Relaxed structures: F-43m BP(111)B on P21/m V2O5(001)

8 cells of BP(111)B on 3 of V2O5(001), with [10-1] along [100]; the film is strained by −2.4% and −4.0% in the plane and +0.8% along its normal. The learned potential PET-MAD placed the film on the substrate, for up to three pairs of terminations. DFT then relaxed up to 6 Å on each side of the interface, with the rest of the substrate held and the rest of the film rigid, and the same atoms of each slab alone.

The interface (72 B, 90 O, 72 P and 36 V atoms), relaxed in r2SCAN+rVV10:
270
Lattice="0 6.2482 0 -10.6471 0 0 0 0 57.6" pbc="T T F"
O -7.982 1.88 6.535
O -4.433 1.88 6.535
O -0.884 1.88 6.535
O -7.987 5.883 7.916
O -4.438 5.883 7.916
O -0.889 5.883 7.916
V -7.984 1.484 8.039
V -4.435 1.484 8.039
V -0.886 1.484 8.039
O -9.762 1.509 8.651
O -6.213 1.509 8.651
O -2.664 1.509 8.651
O -7.988 3.382 8.781
O -4.439 3.382 8.781
O -0.889 3.382 8.781
V -7.988 4.907 9.336
V -4.439 4.907 9.336
V -0.89 4.907 9.336
O -9.762 5.21 9.798
O -6.213 5.21 9.798
O -2.664 5.21 9.798
O -7.989 0.82 10.279
O -4.439 0.82 10.279
O -0.89 0.82 10.279
V -9.764 1.134 10.725
V -6.215 1.134 10.725
V -2.665 1.134 10.725
O -9.762 2.663 11.254
O -6.213 2.663 11.254
O -2.664 2.663 11.254
O -7.988 4.529 11.425
O -4.439 4.529 11.425
O -0.89 4.529 11.425
V -9.763 4.567 12.03
V -6.214 4.567 12.03
V -2.665 4.567 12.03
O -9.76 0.152 12.156
O -6.211 0.152 12.156
O -2.662 0.152 12.156
O -7.985 1.953 13.527
O -4.436 1.953 13.527
O -0.887 1.953 13.527
O -9.76 4.147 13.537
O -6.211 4.147 13.537
O -2.662 4.147 13.537
O -7.985 5.948 14.908
O -4.436 5.948 14.908
O -0.887 5.948 14.908
V -7.985 1.554 15.052
V -4.436 1.554 15.052
V -0.887 1.554 15.052
O -9.76 1.559 15.652
O -6.211 1.559 15.652
O -2.662 1.559 15.652
O -7.985 3.425 15.806
O -4.436 3.425 15.806
O -0.887 3.425 15.806
V -7.985 4.974 16.337
V -4.436 4.974 16.337
V -0.887 4.974 16.337
O -9.76 5.287 16.808
O -6.211 5.287 16.808
O -2.662 5.287 16.808
O -7.985 0.85 17.252
O -4.436 0.85 17.252
O -0.887 0.85 17.252
V -9.76 1.163 17.723
V -6.211 1.163 17.723
V -2.662 1.163 17.723
O -9.76 2.712 18.254
O -6.211 2.712 18.254
O -2.662 2.712 18.254
O -7.985 4.577 18.408
O -4.436 4.577 18.408
O -0.887 4.577 18.408
V -9.76 4.583 19.008
V -6.211 4.583 19.008
V -2.662 4.583 19.008
O -9.76 0.189 19.152
O -6.211 0.189 19.152
O -2.662 0.189 19.152
O -7.985 1.99 20.523
O -4.436 1.99 20.523
O -0.887 1.99 20.523
O -9.76 4.184 20.533
O -6.211 4.184 20.533
O -2.662 4.184 20.533
O -7.99 5.979 21.924
V -7.983 1.609 22.031
O -4.36 5.988 21.97
O -0.951 5.991 21.953
V -4.423 1.685 22.05
V -0.898 1.704 22.053
O -6.181 1.552 22.649
O -9.787 1.555 22.653
O -7.983 3.42 22.744
O -2.657 1.591 22.754
O -4.394 3.465 22.802
O -0.923 3.474 22.801
V -7.982 4.96 23.281
V -4.413 5.029 23.329
V -0.904 5.048 23.312
O -6.183 5.231 23.839
O -9.787 5.222 23.854
O -2.651 5.238 24.01
O -7.983 0.882 24.28
O -4.414 0.79 24.372
O -0.903 0.779 24.373
V -9.751 1.23 24.647
V -2.661 1.127 24.685
V -6.216 1.226 24.65
O -9.785 2.729 25.237
O -6.188 2.724 25.244
O -7.979 4.621 25.216
O -2.654 2.67 25.362
O -4.445 4.567 25.53
O -0.877 4.57 25.604
V -9.733 4.71 25.83
V -6.232 4.702 25.823
V -2.655 4.395 25.862
O -9.704 0.168 26.136
O -6.253 0.166 26.132
O -2.678 0.19 26.511
O -9.19 4.124 27.416
O -6.777 4.132 27.407
O -2.705 4.492 27.735
B -2.697 5.897 27.74
B -7.98 3.933 27.988
P -2.664 0.324 29.622
P -7.999 0.35 29.644
P -5.376 1.929 29.564
P -0.004 1.912 29.565
P -7.986 3.481 29.838
P -2.661 3.513 29.878
P -10.621 5.04 29.891
P -5.339 5.055 29.872
B -3.592 1.907 30.233
B -6.228 0.394 30.321
B -0.88 0.382 30.32
B -0.859 3.448 30.313
B -8.906 1.892 30.351
B -6.184 3.459 30.405
B -3.549 5.067 30.431
B -8.848 5.073 30.454
P -6.202 0.358 32.318
P -0.879 0.366 32.309
P -8.867 1.918 32.313
P -3.528 1.926 32.278
P -0.875 3.49 32.331
P -6.191 3.474 32.352
P -8.853 5.058 32.384
P -3.53 5.053 32.376
B -9.749 0.369 33.008
B -4.421 0.371 32.992
B -7.088 1.916 33.004
B -1.76 1.925 32.991
B -9.737 3.484 33.005
B -4.407 3.477 32.998
B -7.063 5.046 33.014
B -1.743 5.054 33.008
P -9.732 0.364 34.958
P -4.408 0.364 34.958
P -7.07 1.926 34.958
P -1.746 1.926 34.958
P -9.732 3.488 34.958
P -4.408 3.488 34.958
P -7.07 5.05 34.958
P -1.746 5.05 34.958
B -7.95 0.364 35.638
B -2.626 0.364 35.638
B -10.612 1.926 35.638
B -5.288 1.926 35.638
B -7.95 3.489 35.638
B -2.626 3.489 35.638
B -10.612 5.051 35.638
B -5.288 5.051 35.638
P -7.957 0.364 37.593
P -2.634 0.364 37.593
P -10.619 1.926 37.593
P -5.295 1.926 37.593
P -7.957 3.488 37.593
P -2.634 3.488 37.593
P -10.619 5.05 37.593
P -5.295 5.05 37.593
B -6.176 0.364 38.274
B -0.852 0.364 38.274
B -8.837 1.926 38.274
B -3.514 1.926 38.274
B -6.176 3.489 38.274
B -0.852 3.489 38.274
B -8.837 5.051 38.274
B -3.514 5.051 38.274
P -6.183 0.364 40.229
P -0.859 0.364 40.229
P -8.844 1.926 40.229
P -3.521 1.926 40.229
P -6.183 3.488 40.229
P -0.859 3.488 40.229
P -8.844 5.05 40.229
P -3.521 5.05 40.229
B -9.725 0.364 40.909
B -4.401 0.364 40.909
B -7.063 1.926 40.909
B -1.739 1.926 40.909
B -9.725 3.489 40.909
B -4.401 3.489 40.909
B -7.063 5.051 40.909
B -1.739 5.051 40.909
P -9.732 0.364 42.864
P -4.408 0.364 42.864
P -7.07 1.926 42.864
P -1.746 1.926 42.864
P -9.732 3.488 42.864
P -4.408 3.488 42.864
P -7.07 5.05 42.864
P -1.746 5.05 42.864
B -7.95 0.364 43.545
B -2.626 0.364 43.545
B -10.612 1.926 43.545
B -5.288 1.926 43.545
B -7.95 3.489 43.545
B -2.626 3.489 43.545
B -10.612 5.051 43.545
B -5.288 5.051 43.545
P -7.957 0.364 45.5
P -2.634 0.364 45.5
P -10.619 1.926 45.5
P -5.295 1.926 45.5
P -7.957 3.488 45.5
P -2.634 3.488 45.5
P -10.619 5.05 45.5
P -5.295 5.05 45.5
B -6.176 0.364 46.181
B -0.852 0.364 46.181
B -8.837 1.926 46.181
B -3.514 1.926 46.181
B -6.176 3.489 46.181
B -0.852 3.489 46.181
B -8.837 5.051 46.181
B -3.514 5.051 46.181
P -6.167 0.371 48.126
P -0.845 0.362 48.125
P -3.517 1.929 48.127
P -6.169 3.486 48.125
P -0.844 3.495 48.126
P -8.84 5.053 48.127
P -8.831 1.928 48.16
P -3.508 5.052 48.16
B -9.718 0.358 48.815
B -4.394 0.376 48.816
B -7.036 1.928 48.816
B -1.728 1.93 48.752
B -9.717 3.5 48.816
B -4.394 3.482 48.815
B -7.052 5.054 48.752
B -1.712 5.052 48.816
P -9.786 0.273 50.846
P -4.46 0.461 50.847
P -6.928 1.931 50.842
P -1.738 1.932 50.786
P -4.462 3.397 50.846
P -9.783 3.586 50.847
P -7.062 5.056 50.786
P -1.605 5.056 50.842
B -10.557 1.93 51.045
B -5.234 5.054 51.045
B -2.636 0.33 51.052
B -7.961 0.409 51.053
B -7.96 3.454 51.052
B -2.638 3.533 51.053

The strained slab of F-43m BP(111)B alone (72 B and 72 P atoms), relaxed in r2SCAN+rVV10:
144
Lattice="0 6.2482 0 -10.6471 0 0 0 0 35.84" pbc="T T F"
B -8.844 4.978 6.848
B -3.52 4.978 6.847
P -5.365 1.854 7.394
P -0.041 1.855 7.394
P -7.99 0.244 7.652
P -2.667 0.244 7.652
P -7.99 3.466 7.653
P -2.667 3.465 7.651
P -10.575 4.979 7.663
P -5.251 4.979 7.662
B -6.159 0.308 8.247
B -0.836 0.308 8.248
B -8.94 1.855 8.211
B -3.617 1.854 8.21
B -6.159 3.401 8.247
B -0.836 3.401 8.247
B -8.853 4.979 8.583
B -3.53 4.979 8.582
P -6.191 0.293 10.248
P -0.868 0.293 10.248
P -8.859 1.856 10.231
P -3.535 1.856 10.23
P -6.189 3.419 10.248
P -0.866 3.42 10.247
P -8.851 4.981 10.425
P -3.527 4.98 10.424
B -7.077 1.856 10.931
B -1.754 1.858 10.931
B -9.745 0.316 10.969
B -4.421 0.316 10.969
B -9.744 3.396 10.969
B -4.419 3.396 10.969
B -7.045 4.979 10.977
B -1.721 4.98 10.977
P -9.732 0.294 12.919
P -4.409 0.294 12.919
P -7.07 1.856 12.919
P -1.747 1.856 12.919
P -9.732 3.418 12.919
P -4.409 3.418 12.919
P -7.07 4.98 12.919
P -1.747 4.98 12.919
B -7.95 0.294 13.6
B -2.627 0.294 13.6
B -10.612 1.856 13.6
B -5.289 1.856 13.6
B -7.95 3.418 13.6
B -2.627 3.418 13.6
B -10.612 4.98 13.6
B -5.289 4.98 13.6
P -7.958 0.294 15.555
P -2.634 0.294 15.555
P -10.619 1.856 15.555
P -5.296 1.856 15.555
P -7.958 3.418 15.555
P -2.634 3.418 15.555
P -10.619 4.98 15.555
P -5.296 4.98 15.555
B -6.176 0.294 16.236
B -0.852 0.294 16.236
B -8.838 1.856 16.236
B -3.514 1.856 16.236
B -6.176 3.418 16.236
B -0.852 3.418 16.236
B -8.838 4.98 16.236
B -3.514 4.98 16.236
P -6.183 0.294 18.191
P -0.86 0.294 18.191
P -8.845 1.856 18.191
P -3.521 1.856 18.191
P -6.183 3.418 18.191
P -0.86 3.418 18.191
P -8.845 4.98 18.191
P -3.521 4.98 18.191
B -9.725 0.294 18.871
B -4.402 0.294 18.871
B -7.063 1.856 18.871
B -1.74 1.856 18.871
B -9.725 3.418 18.871
B -4.402 3.418 18.871
B -7.063 4.98 18.871
B -1.74 4.98 18.871
P -9.732 0.294 20.826
P -4.409 0.294 20.826
P -7.07 1.856 20.826
P -1.747 1.856 20.826
P -9.732 3.418 20.826
P -4.409 3.418 20.826
P -7.07 4.98 20.826
P -1.747 4.98 20.826
B -7.95 0.294 21.507
B -2.627 0.294 21.507
B -10.612 1.856 21.507
B -5.289 1.856 21.507
B -7.95 3.418 21.507
B -2.627 3.418 21.507
B -10.612 4.98 21.507
B -5.289 4.98 21.507
P -7.958 0.294 23.462
P -2.634 0.294 23.462
P -10.619 1.856 23.462
P -5.296 1.856 23.462
P -7.958 3.418 23.462
P -2.634 3.418 23.462
P -10.619 4.98 23.462
P -5.296 4.98 23.462
B -6.176 0.294 24.142
B -0.852 0.294 24.142
B -8.838 1.856 24.142
B -3.514 1.856 24.142
B -6.176 3.418 24.142
B -0.852 3.418 24.142
B -8.838 4.98 24.142
B -3.514 4.98 24.142
P -6.168 0.301 26.087
P -0.846 0.292 26.087
P -8.832 1.858 26.122
P -3.517 1.859 26.088
P -6.169 3.416 26.087
P -0.844 3.425 26.087
P -8.841 4.983 26.088
P -3.508 4.982 26.122
B -1.729 1.859 26.714
B -7.052 4.983 26.714
B -9.718 0.288 26.776
B -4.394 0.306 26.778
B -7.036 1.858 26.777
B -9.717 3.43 26.778
B -4.395 3.412 26.776
B -1.713 4.982 26.777
P -1.739 1.862 28.747
P -7.062 4.986 28.747
P -9.786 0.203 28.808
P -4.46 0.391 28.808
P -6.929 1.861 28.804
P -4.463 3.327 28.808
P -9.784 3.515 28.808
P -1.605 4.985 28.804
B -7.962 0.339 29.014
B -2.637 0.26 29.014
B -10.558 1.86 29.007
B -7.96 3.384 29.014
B -2.638 3.463 29.014
B -5.234 4.984 29.007

The strained slab of F-43m BP(111)B alone (72 B and 72 P atoms), relaxed in r2SCAN+rVV10:
144
Lattice="0 6.2482 0 -10.6471 0 0 0 0 38.4" pbc="T T F"
P -0.876 2.326 7.346
P -6.2 5.45 7.344
P -3.608 0.725 7.355
P -8.933 0.798 7.353
P -8.931 3.85 7.354
P -3.61 3.922 7.355
B -9.79 2.324 8.334
B -4.468 5.449 8.335
B -7.513 0.086 8.57
B -2.192 1.439 8.571
B -3.728 2.325 8.57
B -2.19 3.21 8.572
B -7.515 4.563 8.57
B -9.05 5.45 8.568
P -9.802 2.325 10.296
P -4.479 5.449 10.297
P -7.169 0.72 10.381
P -1.844 0.806 10.383
P -4.443 2.325 10.385
P -1.844 3.845 10.383
P -7.169 3.93 10.381
P -9.764 5.45 10.383
B -5.362 0.755 11.015
B -0.036 0.772 11.015
B -8.027 2.325 11.014
B -5.362 3.896 11.015
B -0.036 3.879 11.015
B -2.704 5.45 11.014
B -2.704 2.326 11.171
B -8.027 5.45 11.171
P -5.359 0.764 13.018
P -0.035 0.764 13.018
P -8.021 2.326 13.018
P -2.697 2.326 13.018
P -5.359 3.888 13.018
P -0.035 3.888 13.018
P -8.021 5.45 13.018
P -2.697 5.45 13.018
B -8.901 0.764 13.699
B -3.577 0.764 13.699
B -6.239 2.326 13.699
B -0.916 2.326 13.699
B -8.901 3.888 13.699
B -3.577 3.888 13.699
B -6.239 5.45 13.699
B -0.916 5.45 13.699
P -8.908 0.764 15.654
P -3.584 0.764 15.654
P -6.246 2.326 15.654
P -0.923 2.326 15.654
P -8.908 3.888 15.654
P -3.584 3.888 15.654
P -6.246 5.45 15.654
P -0.923 5.45 15.654
B -7.126 0.764 16.334
B -1.803 0.764 16.334
B -9.788 2.326 16.334
B -4.465 2.326 16.334
B -7.126 3.888 16.334
B -1.803 3.888 16.334
B -9.788 5.45 16.334
B -4.465 5.45 16.334
P -7.133 0.764 18.29
P -1.81 0.764 18.29
P -9.795 2.326 18.29
P -4.472 2.326 18.29
P -7.133 3.888 18.29
P -1.81 3.888 18.29
P -9.795 5.45 18.29
P -4.472 5.45 18.29
B -5.352 0.764 18.97
B -0.028 0.764 18.97
B -8.014 2.326 18.97
B -2.69 2.326 18.97
B -5.352 3.888 18.97
B -0.028 3.888 18.97
B -8.014 5.45 18.97
B -2.69 5.45 18.97
P -5.359 0.764 20.925
P -0.035 0.764 20.925
P -8.021 2.326 20.925
P -2.697 2.326 20.925
P -5.359 3.888 20.925
P -0.035 3.888 20.925
P -8.021 5.45 20.925
P -2.697 5.45 20.925
B -8.901 0.764 21.605
B -3.577 0.764 21.605
B -6.239 2.326 21.605
B -0.916 2.326 21.605
B -8.901 3.888 21.605
B -3.577 3.888 21.605
B -6.239 5.45 21.605
B -0.916 5.45 21.605
P -8.908 0.764 23.561
P -3.584 0.764 23.561
P -6.246 2.326 23.561
P -0.923 2.326 23.561
P -8.908 3.888 23.561
P -3.584 3.888 23.561
P -6.246 5.45 23.561
P -0.923 5.45 23.561
B -7.126 0.764 24.241
B -1.803 0.764 24.241
B -9.788 2.326 24.241
B -4.465 2.326 24.241
B -7.126 3.888 24.241
B -1.803 3.888 24.241
B -9.788 5.45 24.241
B -4.465 5.45 24.241
P -7.145 0.765 26.187
P -1.798 0.766 26.236
P -9.767 2.303 26.188
P -4.444 2.354 26.19
P -7.122 3.89 26.236
P -1.821 3.889 26.187
P -4.444 5.427 26.188
P -9.768 5.478 26.19
B -5.333 0.766 26.652
B -0.01 3.89 26.652
B -0.025 0.767 26.926
B -7.994 2.334 26.925
B -2.67 2.324 26.926
B -5.349 3.891 26.926
B -7.993 5.448 26.926
B -2.67 5.458 26.925
P -5.338 0.768 28.502
P -0.015 3.892 28.502
P -0.05 0.77 29.021
P -2.662 2.307 29.014
P -7.985 2.357 29.012
P -5.374 3.894 29.021
P -7.986 5.431 29.014
P -2.661 5.481 29.012
B -8.883 0.77 29.213
B -3.559 3.894 29.213
B -3.737 0.77 29.52
B -6.13 2.168 29.519
B -0.807 2.494 29.522
B -9.06 3.894 29.52
B -0.806 5.292 29.519
B -6.13 5.619 29.522
P -5.334 0.768 30.897
P -0.01 3.892 30.897
